Relaxed surfaces of Li5Fe7O12 (C2)

Miller indices refer to the conventional cell with roughly a = 5.2 Å, b = 9.0 Å, c = 9.9 Å, beta = 100.5°. A slab's termination, or an adsorbate's site, needn't be the most stable one. Unless it was free, the lattice is the bulk crystal's, which may come from another functional.

A (101) slab with O2H added as an adsorbate (28 Fe, 1 H, 20 Li and 50 O atoms, net moment 53 μB), relaxed in r2SCAN+U with the first 24 atoms held:
99
Lattice="8.8806 0 0 0 11.8806 0 0 0 20.4858" pbc="T T F"
O 6.041 5.974 5.728
O 6.159 0.023 5.765
O 8.782 2.905 5.836
Li 4.307 4.375 5.844
O 0.023 5.895 5.807
Fe 4.48 7.35 5.781
Fe 7.414 7.435 5.825
O 2.889 8.653 5.84
O 8.853 8.899 5.79
Li 1.637 10.322 5.846
O 8.841 0.101 5.857
Li 4.327 1.479 5.879
O 2.804 2.876 5.939
O 6.067 3.042 5.939
Li 1.476 4.397 5.909
O 6.013 9.059 5.922
Li 4.572 10.599 5.855
O 2.866 0.049 5.952
Fe 1.465 1.454 5.963
Fe 7.372 1.508 6.029
Fe 7.443 4.546 6.012
O 2.894 5.916 5.965
Fe 1.464 7.302 5.954
Fe 7.474 10.485 6.002
O 1.536 1.468 7.934
O 4.394 1.557 7.943
Fe 2.907 2.944 7.937
Fe 5.812 2.998 7.946
O 4.357 4.384 7.946
O 1.507 7.3 7.915
Fe 5.853 8.901 7.898
O 4.49 10.426 7.875
Fe 3.008 11.835 7.918
Li 0.077 0.048 8.02
Li 5.906 0.042 7.957
O 7.314 1.57 7.998
Li 8.875 2.981 7.977
O 7.314 4.479 7.958
Li 0.012 5.924 7.992
Fe 3.019 5.902 7.966
Li 5.934 5.985 7.978
O 4.492 7.364 7.956
Fe 0.1 8.926 7.961
Fe 2.999 8.887 7.95
O 1.511 10.414 8.031
O 7.385 10.412 7.975
O 1.558 4.44 8.067
O 7.382 7.555 8.054
O 5.994 2.994 9.941
O 3.038 11.866 9.929
O 8.807 0.076 10.05
Li 1.559 1.375 10.02
Li 4.412 1.45 10.009
O 2.847 2.979 10.036
Fe 1.364 4.43 10.047
Li 4.416 4.436 10.022
O 2.876 5.869 10.015
O 8.809 5.894 10.05
Li 4.456 7.379 9.995
O 6.013 8.996 9.962
Fe 4.466 10.441 10.048
O 6.046 0.039 10.132
Fe 7.441 1.547 10.058
O 8.78 3.062 10.083
Fe 7.336 4.492 10.052
O 5.963 5.975 10.077
Li 1.48 7.421 10.056
Fe 7.443 7.442 10.099
O 3.006 8.837 10.069
O 8.799 8.924 10.144
Fe 1.488 10.436 10.134
Fe 7.477 10.438 10.084
O 4.399 1.484 12.036
Fe 2.986 2.896 11.961
Li 5.887 3.024 12.028
Fe 2.905 5.931 11.98
Fe 3.039 8.831 12.005
O 7.316 1.493 12.096
O 1.596 4.396 12.061
O 7.223 4.548 12.063
Fe 5.882 5.962 12.052
Li 8.763 5.962 12.132
O 7.281 7.373 12.063
O 7.408 10.591 12.126
Fe 0.088 0.085 12.227
Fe 5.933 0.074 12.167
Li 8.672 3.12 12.17
O 4.313 4.497 12.167
O 4.392 7.307 12.179
O 1.688 7.426 12.222
Li 0.063 8.719 12.18
Li 6.045 8.958 12.176
O 1.722 10.384 12.201
O 4.469 10.393 12.152
O 1.668 1.392 12.284
Fe 3.076 11.87 12.472
O 3.687 0.063 14.329
O 5.151 0.088 14.279
H 5.316 0.955 14.676

A (101) slab with O2H added as an adsorbate (28 Fe, 1 H, 20 Li and 50 O atoms, net moment 51 μB), relaxed in r2SCAN+U with the first 24 atoms held:
99
Lattice="8.8806 0 0 0 11.8806 0 0 0 20.4858" pbc="T T F"
O 6.041 5.974 5.728
O 6.159 0.023 5.765
O 8.782 2.905 5.836
Li 4.307 4.375 5.844
O 0.023 5.895 5.807
Fe 4.48 7.35 5.781
Fe 7.414 7.435 5.825
O 2.889 8.653 5.84
O 8.853 8.899 5.79
Li 1.637 10.322 5.846
O 8.841 0.101 5.857
Li 4.327 1.479 5.879
O 2.804 2.876 5.939
O 6.067 3.042 5.939
Li 1.476 4.397 5.909
O 6.013 9.059 5.922
Li 4.572 10.599 5.855
O 2.866 0.049 5.952
Fe 1.465 1.454 5.963
Fe 7.372 1.508 6.029
Fe 7.443 4.546 6.012
O 2.894 5.916 5.965
Fe 1.464 7.302 5.954
Fe 7.474 10.485 6.002
O 1.544 1.46 7.938
O 4.392 1.551 7.948
Fe 2.913 2.944 7.939
Fe 5.819 3.003 7.945
O 4.362 4.384 7.939
O 1.503 7.298 7.913
Fe 5.849 8.898 7.896
O 4.476 10.432 7.888
Fe 3.003 11.838 7.922
Li 0.073 0.049 8.02
Li 5.9 0.048 7.956
O 7.32 1.572 7.993
Li 0 2.992 7.972
O 7.319 4.482 7.955
Li 0.013 5.92 7.993
Fe 3.021 5.901 7.965
Li 5.935 5.987 7.978
O 4.489 7.363 7.953
O 7.371 7.556 8.05
Fe 0.094 8.926 7.956
Fe 2.994 8.884 7.954
O 1.514 10.42 8.032
O 7.377 10.413 7.973
O 1.563 4.435 8.067
O 6.007 3 9.933
O 8.792 0.068 10.039
Li 1.554 1.382 10.045
Li 4.43 1.481 10.006
Fe 7.461 1.56 10.049
O 2.877 2.976 10.028
Li 4.433 4.451 10.016
O 2.881 5.863 10.008
O 8.815 5.895 10.046
Li 1.469 7.394 10.042
Li 4.444 7.386 10.005
O 5.995 9.001 9.961
O 3.032 11.862 10.002
O 6.024 0.059 10.107
O 8.794 3.065 10.073
Fe 1.378 4.424 10.051
Fe 7.344 4.499 10.059
O 5.961 5.976 10.075
Fe 7.433 7.439 10.101
O 3.001 8.825 10.065
O 8.77 8.915 10.119
Fe 1.462 10.416 10.128
Fe 4.465 10.422 10.056
Fe 7.465 10.436 10.08
Fe 3.025 2.888 11.957
Fe 2.913 5.924 11.978
Fe 2.961 8.816 12.008
Fe 5.906 0.131 12.092
O 7.345 1.495 12.074
O 4.499 1.59 12.112
Li 5.912 3.037 12.055
O 1.625 4.365 12.058
O 7.237 4.56 12.06
Fe 5.877 5.97 12.055
Li 8.779 6.009 12.134
O 7.266 7.384 12.06
O 7.351 10.611 12.11
Fe 0.085 0.052 12.226
O 1.679 1.377 12.213
Li 8.687 3.125 12.168
O 4.336 4.534 12.17
O 4.374 7.331 12.178
O 1.654 7.368 12.211
Li 0.094 8.762 12.17
Li 6.027 8.955 12.185
O 1.574 10.233 12.15
O 4.424 10.459 12.175
Fe 3.028 11.846 12.295
O 3.227 11.814 14.21
O 4.564 0.202 14.559
H 4.56 1.169 14.635

A (101) slab with O2H added as an adsorbate (28 Fe, 1 H, 20 Li and 50 O atoms, net moment 51 μB), relaxed in r2SCAN+U with the first 24 atoms held:
99
Lattice="8.8806 0 0 0 11.8806 0 0 0 20.4858" pbc="T T F"
O 6.041 5.974 5.728
O 6.159 0.023 5.765
O 8.782 2.905 5.836
Li 4.307 4.375 5.844
O 0.023 5.895 5.807
Fe 4.48 7.35 5.781
Fe 7.414 7.435 5.825
O 2.889 8.653 5.84
O 8.853 8.899 5.79
Li 1.637 10.322 5.846
O 8.841 0.101 5.857
Li 4.327 1.479 5.879
O 2.804 2.876 5.939
O 6.067 3.042 5.939
Li 1.476 4.397 5.909
O 6.013 9.059 5.922
Li 4.572 10.599 5.855
O 2.866 0.049 5.952
Fe 1.465 1.454 5.963
Fe 7.372 1.508 6.029
Fe 7.443 4.546 6.012
O 2.894 5.916 5.965
Fe 1.464 7.302 5.954
Fe 7.474 10.485 6.002
O 1.529 1.472 7.929
O 4.401 1.562 7.936
Fe 2.909 2.939 7.939
Fe 5.813 3 7.946
O 4.357 4.384 7.949
O 1.505 7.297 7.917
Fe 2.998 8.885 7.95
Fe 5.848 8.911 7.903
O 4.494 10.42 7.88
Fe 3.012 11.828 7.905
Li 0.074 0.044 8.016
Li 5.904 0.043 7.961
O 7.318 1.572 8
Li 0.002 2.979 7.972
O 7.318 4.485 7.958
Li 0.016 5.919 7.997
Fe 3.019 5.9 7.968
Li 5.933 5.991 7.977
O 4.49 7.364 7.959
Fe 0.093 8.925 7.962
O 1.502 10.405 8.019
O 7.38 10.416 7.98
O 1.562 4.436 8.075
O 7.374 7.562 8.063
O 6.005 3.005 9.939
O 3.033 11.859 9.869
Li 1.581 1.344 9.993
Li 4.404 1.439 10.01
O 2.846 2.956 10.044
Li 4.42 4.435 10.023
Fe 7.341 4.504 10.046
O 2.875 5.859 10.02
Li 1.472 7.4 10.045
Li 4.452 7.381 9.997
O 5.997 9.014 9.982
O 6.038 0.052 10.142
O 8.809 0.079 10.059
Fe 7.449 1.555 10.054
O 8.782 3.064 10.092
Fe 1.372 4.413 10.057
O 8.813 5.896 10.055
O 5.961 5.985 10.079
Fe 7.435 7.45 10.102
O 3.005 8.831 10.069
O 8.788 8.932 10.148
Fe 1.488 10.437 10.119
Fe 7.465 10.45 10.1
Fe 4.45 10.452 10.077
O 4.455 1.537 12.035
Fe 3.022 2.854 11.973
Li 5.884 3.049 12.016
Fe 2.899 5.909 11.984
Fe 3.012 8.8 12.001
O 7.352 1.511 12.101
O 1.615 4.357 12.069
O 7.226 4.564 12.063
Fe 5.873 5.967 12.052
Li 8.76 5.985 12.13
O 7.277 7.386 12.068
O 7.385 10.612 12.134
Fe 5.925 0.145 12.177
Li 8.625 3.169 12.185
O 4.33 4.516 12.164
O 4.378 7.31 12.185
O 1.666 7.395 12.221
Li 0.045 8.701 12.172
Li 6.061 8.968 12.206
O 1.707 10.354 12.18
O 4.396 10.417 12.217
Fe 0.091 0.077 12.251
O 1.749 1.304 12.393
Fe 3.063 11.79 12.565
O 3.811 0.156 14.344
O 5.272 0.167 14.277
H 5.452 1.055 14.62

A (101) slab with O2H added as an adsorbate (28 Fe, 1 H, 20 Li and 50 O atoms, net moment 53 μB), relaxed in r2SCAN+U with the first 24 atoms held:
99
Lattice="8.8806 0 0 0 11.8806 0 0 0 20.4858" pbc="T T F"
O 6.041 5.974 5.728
O 6.159 0.023 5.765
O 8.782 2.905 5.836
Li 4.307 4.375 5.844
O 0.023 5.895 5.807
Fe 4.48 7.35 5.781
Fe 7.414 7.435 5.825
O 2.889 8.653 5.84
O 8.853 8.899 5.79
Li 1.637 10.322 5.846
O 8.841 0.101 5.857
Li 4.327 1.479 5.879
O 2.804 2.876 5.939
O 6.067 3.042 5.939
Li 1.476 4.397 5.909
O 6.013 9.059 5.922
Li 4.572 10.599 5.855
O 2.866 0.049 5.952
Fe 1.465 1.454 5.963
Fe 7.372 1.508 6.029
Fe 7.443 4.546 6.012
O 2.894 5.916 5.965
Fe 1.464 7.302 5.954
Fe 7.474 10.485 6.002
O 1.536 1.465 7.935
O 4.394 1.559 7.934
Fe 2.911 2.946 7.943
Fe 5.814 3.001 7.946
O 4.361 4.386 7.943
O 1.511 7.305 7.917
Fe 2.994 8.884 7.926
Fe 5.878 8.885 7.903
Fe 2.988 11.857 7.908
Li 0.064 0.047 8.026
Li 5.917 0.057 7.951
O 7.309 1.56 7.999
Li 8.875 2.988 7.981
O 7.318 4.477 7.956
Li 0.013 5.919 7.997
Fe 3.024 5.901 7.97
Li 5.935 5.977 7.99
O 4.496 7.369 7.953
Fe 0.103 8.934 7.964
O 1.516 10.416 8.036
O 4.503 10.423 7.983
O 7.386 10.411 7.969
O 1.563 4.44 8.068
O 7.388 7.552 8.06
O 5.998 2.988 9.934
O 3.08 11.835 9.887
O 8.785 0.075 10.037
Li 4.407 1.475 10.042
O 2.86 2.97 10.032
Li 4.42 4.427 10.04
O 2.882 5.882 10.002
O 8.817 5.895 10.047
Li 4.47 7.381 10.004
O 5.999 9.017 9.952
Li 1.554 1.385 10.074
Fe 7.442 1.557 10.061
O 8.785 3.057 10.068
Fe 1.378 4.425 10.053
Fe 7.342 4.489 10.068
O 5.973 5.98 10.074
Li 1.459 7.394 10.062
Fe 7.456 7.432 10.114
O 3.1 8.923 10.056
O 8.799 8.924 10.133
Fe 7.482 10.435 10.112
Fe 4.469 10.461 10.078
O 5.964 11.868 10.128
Fe 1.493 10.451 10.157
Fe 2.984 2.848 11.976
Fe 2.92 5.927 11.974
Fe 3.022 8.838 12.03
O 4.5 10.323 12.041
O 7.316 1.49 12.056
O 4.445 1.563 12.103
Li 5.879 3.036 12.063
O 1.613 4.402 12.051
O 7.237 4.55 12.058
Fe 5.876 5.959 12.056
Li 8.773 5.961 12.139
O 7.279 7.377 12.057
O 7.411 10.61 12.114
Fe 0.111 0.081 12.232
Fe 5.904 0.129 12.207
O 1.588 1.459 12.243
Li 8.766 3.062 12.166
O 4.336 4.533 12.154
O 4.388 7.316 12.18
O 1.689 7.419 12.179
Li 0.112 8.778 12.182
Li 6.05 8.963 12.198
O 1.661 10.305 12.186
Fe 3.047 11.864 12.718
O 5.382 11.808 14.255
O 3.923 11.786 14.494
H 5.626 0.698 14.783

A (101) slab with O2H added as an adsorbate (28 Fe, 1 H, 20 Li and 50 O atoms, net moment 53 μB), relaxed in r2SCAN+U with the first 24 atoms held:
99
Lattice="8.8806 0 0 0 11.8806 0 0 0 20.4858" pbc="T T F"
O 6.041 5.974 5.728
O 6.159 0.023 5.765
O 8.782 2.905 5.836
Li 4.307 4.375 5.844
O 0.023 5.895 5.807
Fe 4.48 7.35 5.781
Fe 7.414 7.435 5.825
O 2.889 8.653 5.84
O 8.853 8.899 5.79
Li 1.637 10.322 5.846
O 8.841 0.101 5.857
Li 4.327 1.479 5.879
O 2.804 2.876 5.939
O 6.067 3.042 5.939
Li 1.476 4.397 5.909
O 6.013 9.059 5.922
Li 4.572 10.599 5.855
O 2.866 0.049 5.952
Fe 1.465 1.454 5.963
Fe 7.372 1.508 6.029
Fe 7.443 4.546 6.012
O 2.894 5.916 5.965
Fe 1.464 7.302 5.954
Fe 7.474 10.485 6.002
O 1.535 1.468 7.933
O 4.394 1.558 7.943
Fe 2.907 2.944 7.937
Fe 5.812 2.998 7.946
O 4.356 4.384 7.946
O 1.507 7.299 7.915
Fe 5.853 8.901 7.898
O 4.49 10.426 7.875
Fe 3.008 11.835 7.917
Li 0.077 0.048 8.019
Li 5.906 0.042 7.956
O 7.314 1.57 7.998
Li 8.875 2.982 7.975
O 7.314 4.48 7.958
Li 0.01 5.925 7.992
Fe 3.018 5.902 7.966
Li 5.933 5.985 7.978
O 4.492 7.364 7.956
Fe 0.1 8.927 7.961
Fe 2.999 8.887 7.95
O 1.51 10.414 8.031
O 7.385 10.413 7.976
O 1.558 4.44 8.067
O 7.382 7.556 8.055
O 5.993 2.994 9.942
O 3.038 11.868 9.926
O 8.808 0.076 10.049
Li 1.56 1.373 10.018
Li 4.412 1.451 10.011
O 2.847 2.978 10.035
Fe 1.363 4.43 10.046
Li 4.417 4.436 10.022
O 2.875 5.87 10.014
O 8.808 5.894 10.05
Li 4.455 7.38 9.995
O 6.013 8.997 9.962
Fe 4.465 10.443 10.049
O 6.046 0.04 10.133
Fe 7.441 1.548 10.058
O 8.779 3.063 10.082
Fe 7.335 4.493 10.052
O 5.962 5.976 10.077
Li 1.479 7.42 10.053
Fe 7.441 7.443 10.099
O 3.005 8.837 10.068
O 8.799 8.925 10.144
Fe 1.489 10.437 10.135
Fe 7.477 10.438 10.084
O 4.398 1.485 12.042
Fe 2.984 2.896 11.96
Li 5.887 3.024 12.032
Fe 2.903 5.932 11.979
Fe 3.035 8.83 12.005
O 7.319 1.494 12.093
O 1.596 4.397 12.061
O 7.223 4.549 12.062
Fe 5.88 5.963 12.052
Li 8.762 5.964 12.131
O 7.279 7.374 12.063
O 7.411 10.591 12.126
Fe 0.089 0.086 12.227
Fe 5.934 0.075 12.167
Li 8.667 3.121 12.17
O 4.312 4.501 12.164
O 4.39 7.308 12.179
O 1.685 7.425 12.221
Li 0.056 8.72 12.18
Li 6.038 8.957 12.178
O 1.723 10.386 12.202
O 4.47 10.394 12.15
O 1.668 1.392 12.288
Fe 3.077 11.87 12.482
O 3.696 0.047 14.337
O 5.16 0.055 14.282
H 5.339 0.893 14.727

A (101) slab (28 Fe, 20 Li and 48 O atoms, net moment 52 μB), relaxed in r2SCAN+U with the first 24 atoms held:
96
Lattice="8.8806 0 0 0 11.8806 0 0 0 20.4858" pbc="T T F"
O 6.041 5.974 5.728
O 6.159 0.023 5.765
O 8.782 2.905 5.836
Li 4.307 4.375 5.844
O 0.023 5.895 5.807
Fe 4.48 7.35 5.781
Fe 7.414 7.435 5.825
O 2.889 8.653 5.84
O 8.853 8.899 5.79
Li 1.637 10.322 5.846
O 8.841 0.101 5.857
Li 4.327 1.479 5.879
O 2.804 2.876 5.939
O 6.067 3.042 5.939
Li 1.476 4.397 5.909
O 6.013 9.059 5.922
Li 4.572 10.599 5.855
O 2.866 0.049 5.952
Fe 1.465 1.454 5.963
Fe 7.372 1.508 6.029
Fe 7.443 4.546 6.012
O 2.894 5.916 5.965
Fe 1.464 7.302 5.954
Fe 7.474 10.485 6.002
O 1.545 1.46 7.941
O 4.385 1.554 7.944
Fe 2.911 2.951 7.944
Fe 5.819 2.998 7.945
O 4.361 4.384 7.941
O 1.51 7.306 7.916
Fe 3 8.883 7.929
Fe 5.879 8.886 7.901
Fe 2.999 11.858 7.916
Li 0.055 0.061 8.023
Li 5.931 0.053 7.978
O 7.31 1.569 7.991
Li 8.857 2.989 7.984
O 7.313 4.478 7.955
Li 0.009 5.917 7.993
Fe 3.027 5.901 7.968
Li 5.935 5.974 7.99
O 4.498 7.368 7.952
Fe 0.102 8.927 7.954
O 1.525 10.423 8.032
O 4.493 10.424 7.995
O 7.392 10.398 7.962
O 1.567 4.445 8.064
O 7.382 7.549 8.056
O 5.979 2.984 9.939
O 8.797 0.072 10.026
Li 1.467 1.465 10.044
Li 4.441 1.5 10.022
O 2.863 2.979 10.044
O 8.792 3.066 10.037
Fe 1.37 4.436 10.047
Li 4.42 4.42 10.042
O 2.881 5.89 10.002
O 8.811 5.896 10.043
Li 4.464 7.369 9.996
O 5.999 9.012 9.959
O 3.097 11.832 9.953
Fe 7.419 1.544 10.092
Fe 7.339 4.477 10.072
O 5.968 5.973 10.071
Li 1.449 7.399 10.057
Fe 7.454 7.424 10.11
O 3.101 8.924 10.053
O 8.797 8.913 10.116
Fe 1.466 10.429 10.116
Fe 4.521 10.449 10.106
Fe 7.49 10.445 10.111
O 5.985 11.852 10.051
O 7.386 1.574 12.038
Fe 2.963 2.897 11.994
Fe 2.912 5.938 11.971
Fe 3.015 8.825 12.02
Li 5.926 3.009 12.113
O 1.598 4.434 12.051
O 7.23 4.561 12.058
Fe 5.874 5.955 12.051
Li 8.772 5.964 12.138
O 7.272 7.378 12.054
O 4.464 10.266 12.095
O 7.457 10.569 12.113
Fe 2.996 0.02 12.176
Fe 0.06 0.131 12.231
Fe 5.924 0.1 12.219
O 1.527 1.542 12.243
O 4.373 1.511 12.213
Li 8.779 3.025 12.158
O 4.319 4.521 12.166
O 4.387 7.301 12.183
O 1.68 7.431 12.187
Li 0.046 8.841 12.17
Li 6.046 8.947 12.171
O 1.67 10.343 12.16
